Relaxed crystal structures

Sr2IrO4 (P-62m), relaxed in r2SCAN:
{"group": "P-62m", "cell": {"a": 9.939, "c": 3.33}, "sites": [["Sr", "1a", 0, 0, 0], ["Sr", "2d", "1/3", "2/3", 0.5], ["Sr", "3g", 0.6848, 0, 0.5], ["Ir", "3f", 0.3207, 0, 0], ["O", "3g", 0.1882, 0, 0.5], ["O", "3g", 0.4388, 0, 0.5], ["O", "6j", 0.4407, 0.2339, 0]]}

SrIr8O20 (P-421m), relaxed in r2SCAN:
{"group": "P-42_1m", "cell": {"a": 10.818, "c": 6.173}, "sites": [["Sr", "2c", 0, 0.5, 0.877], ["Ir", "8f", 0.3047, 0.5744, 0.8749], ["Ir", "8f", 0.3017, 0.5723, 0.3751], ["O", "8f", 0.2039, 0.5201, 0.1206], ["O", "8f", 0.2029, 0.5221, 0.6294], ["O", "8f", 0.4106, 0.6155, 0.1273], ["O", "8f", 0.4091, 0.6182, 0.6227], ["O", "4e", 0.2336, 0.7336, 0.8786], ["O", "4e", 0.2305, 0.7305, 0.3713]]}

IrO3 (Pnna), relaxed in r2SCAN:
{"group": "Pnna", "cell": {"a": 5.127, "b": 4.77, "c": 8.419}, "sites": [["Ir", "4c", 0.25, 0, 0.0949], ["O", "4d", 0.3713, 0.25, 0.25], ["O", "8e", 0.9322, 0.2056, 0.0671]]}

SrIrO4 (Pnma), relaxed in r2SCAN:
{"group": "Pbnm", "cell": {"a": 5.926, "b": 10.114, "c": 6.202}, "sites": [["Sr", "4c", 0.0556, 0.3243, 0.25], ["Ir", "4a", 0, 0, 0], ["O", "4c", 0.2018, 0.0492, 0.25], ["O", "4c", 0.8105, 0.9519, 0.25], ["O", "8d", 0.3776, 0.3345, -0.0017]]}

SrIrO4 (I41/a), relaxed in r2SCAN:
{"group": "I4_1/a", "origin": 2, "cell": {"a": 5.477, "c": 11.936}, "sites": [["Sr", "4b", 0, 0.25, 0.625], ["Ir", "4a", 0, 0.25, 0.125], ["O", "16f", 0.2564, 0.1124, 0.0542]]}

Sr5Ir2O9 (P321), relaxed in r2SCAN:
{"group": "P321", "cell": {"a": 9.741, "c": 8.436}, "sites": [["Sr", "6g", 0.032, 0.6965, 0.261], ["Sr", "3f", 0.3249, 0, 0.5], ["Sr", "3e", 0.3642, 0, 0], ["Sr", "2d", "1/3", "2/3", 0.7585], ["Sr", "1a", 0, 0, 0], ["Ir", "2d", "1/3", "2/3", 0.1131], ["Ir", "2d", "1/3", "2/3", 0.4045], ["Ir", "2c", 0, 0, 0.354], ["O", "6g", 0.4926, 0.6413, 0.2582], ["O", "6g", 0.6888, 0.182, 0.4565], ["O", "3f", 0.8342, 0, 0.5], ["O", "6g", 0.1726, 0.007, 0.2148], ["O", "6g", 0.6902, 0.1772, 0.0262]]}

Sr7Ir4O15 (R32), relaxed in r2SCAN:
{"group": "R32", "cell": {"a": 9.659, "c": 13.545}, "sites": [["Sr", "9d", 0.3351, 0, 0], ["Sr", "9e", 0.641, 0, 0.5], ["Sr", "3b", 0, 0, 0.5], ["Ir", "6c", 0, 0, 0.0988], ["Ir", "6c", 0, 0, 0.28], ["O", "9d", 0.8438, 0, 0], ["O", "18f", 0.1787, 0.0129, 0.814], ["O", "18f", 0.8292, 0.9864, 0.6332]]}

SrIrO3 (P6322), relaxed in r2SCAN:
{"group": "P6_322", "cell": {"a": 9.801, "c": 5.166}, "sites": [["Sr", "6g", 0.3133, 0, 0], ["Ir", "2b", 0, 0, 0.25], ["Ir", "4f", "1/3", "2/3", 0.0012], ["O", "6g", 0.8368, 0, 0], ["O", "6h", 0.4251, 0.8502, 0.25], ["O", "6h", 0.7565, 0.513, 0.25]]}

Sr5Ir2O9 (P321), relaxed in r2SCANh:
{"group": "P321", "cell": {"a": 9.726, "c": 8.406}, "sites": [["Sr", "6g", 0.0315, 0.6965, 0.2612], ["Sr", "3f", 0.3251, 0, 0.5], ["Sr", "3e", 0.3641, 0, 0], ["Sr", "2d", "1/3", "2/3", 0.7584], ["Sr", "1a", 0, 0, 0], ["Ir", "2d", "1/3", "2/3", 0.1135], ["Ir", "2d", "1/3", "2/3", 0.4037], ["Ir", "2c", 0, 0, 0.3548], ["O", "6g", 0.4918, 0.6409, 0.258], ["O", "6g", 0.6891, 0.1825, 0.4573], ["O", "3f", 0.8345, 0, 0.5], ["O", "6g", 0.1723, 0.007, 0.2155], ["O", "6g", 0.6906, 0.1779, 0.0257]]}
